Relaxed structures: Cu(001) on Ta-ended TaN(10−12) (tungsten carbide structure)

The metal film is strained to fit the substrate, and the learned potential PET-MAD placed it. DFT then relaxed the substrate's upper half and the film's two nearest planes, with the rest of the film rigid.

The substrate's slab alone (28 N and 28 Ta atoms), relaxed in r2SCAN+rVV10:
56
Lattice="-2.6294 -5.2366 0 9.1143 -7.8549 0 0 0 26.5733" pbc="T T F"
N 6.652 -11.536 5.5
N 7.967 -8.918 5.5
N 2.752 -6.3 5.5
N 4.067 -3.681 5.5
Ta 6.448 -9.795 6.269
Ta 1.234 -7.176 6.269
Ta 7.763 -7.176 6.269
Ta 2.548 -4.558 6.269
N 4.577 -8.855 6.782
N -0.637 -6.237 6.782
N 5.892 -6.237 6.782
N 0.678 -3.619 6.782
Ta 2.659 -9.531 7.394
Ta 3.973 -6.913 7.394
Ta -1.241 -4.294 7.394
Ta 0.074 -1.676 7.394
N 5.872 -11.144 8.01
N 7.186 -8.526 8.01
N 1.972 -5.907 8.01
N 3.287 -3.289 8.01
Ta 5.247 -9.191 8.775
Ta 0.033 -6.573 8.775
Ta 6.562 -6.573 8.775
Ta 1.347 -3.955 8.775
N 3.309 -8.218 9.154
N -1.906 -5.6 9.154
N 4.624 -5.6 9.154
N -0.591 -2.982 9.154
Ta 6.58 -11.5 9.999
Ta 7.895 -8.882 9.999
Ta 2.68 -6.264 9.999
Ta 3.995 -3.646 9.999
N 4.637 -10.524 10.458
N 5.952 -7.906 10.458
N 0.737 -5.288 10.458
N 2.052 -2.67 10.458
Ta 4.003 -8.567 11.258
Ta -1.212 -5.949 11.258
Ta 5.317 -5.949 11.258
Ta 0.103 -3.33 11.258
N 7.272 -10.209 11.678
N 2.057 -7.591 11.678
N 8.587 -7.591 11.678
N 3.372 -4.973 11.678
Ta 5.312 -10.864 12.566
Ta 6.626 -8.245 12.566
Ta 1.412 -5.627 12.566
Ta 2.727 -3.009 12.566
N 3.345 -9.876 12.856
N 4.66 -7.258 12.856
N -0.555 -4.639 12.856
N 0.76 -2.021 12.856
Ta 2.693 -7.914 13.656
Ta -2.522 -5.295 13.656
Ta 4.008 -5.295 13.656
Ta -1.207 -2.677 13.656

The strained film alone (44 Cu atoms), relaxed in r2SCAN+rVV10:
44
Lattice="-2.6294 -5.2366 0 9.1143 -7.8549 0 0 0 26.5733" pbc="T T F"
Cu 6.758 -11.289 15.539
Cu 5.34 -9.384 15.539
Cu 7.364 -7.718 15.539
Cu 3.922 -7.48 15.539
Cu 0.48 -7.242 15.539
Cu 5.946 -5.814 15.539
Cu 2.504 -5.576 15.539
Cu -0.938 -5.338 15.539
Cu 4.528 -3.91 15.539
Cu 1.086 -3.672 15.539
Cu -0.332 -1.768 15.539
Cu 5.038 -11.168 17.302
Cu 7.062 -9.502 17.302
Cu 3.62 -9.264 17.302
Cu 9.085 -7.836 17.302
Cu 5.644 -7.598 17.302
Cu 2.202 -7.36 17.302
Cu 4.225 -5.694 17.302
Cu 0.784 -5.455 17.302
Cu 2.807 -3.789 17.302
Cu -0.634 -3.551 17.302
Cu 1.389 -1.885 17.302
Cu 6.759 -11.286 19.136
Cu 5.341 -9.382 19.136
Cu 7.365 -7.716 19.136
Cu 3.923 -7.478 19.136
Cu 0.481 -7.24 19.136
Cu 5.947 -5.812 19.136
Cu 2.505 -5.574 19.136
Cu -0.937 -5.336 19.136
Cu 4.529 -3.908 19.136
Cu 1.087 -3.67 19.136
Cu -0.331 -1.765 19.136
Cu 5.038 -11.167 20.916
Cu 7.062 -9.501 20.916
Cu 3.62 -9.263 20.916
Cu 9.086 -7.835 20.916
Cu 5.644 -7.597 20.916
Cu 2.202 -7.359 20.916
Cu 4.226 -5.693 20.916
Cu 0.784 -5.455 20.916
Cu 2.808 -3.788 20.916
Cu -0.634 -3.55 20.916
Cu 1.39 -1.884 20.916
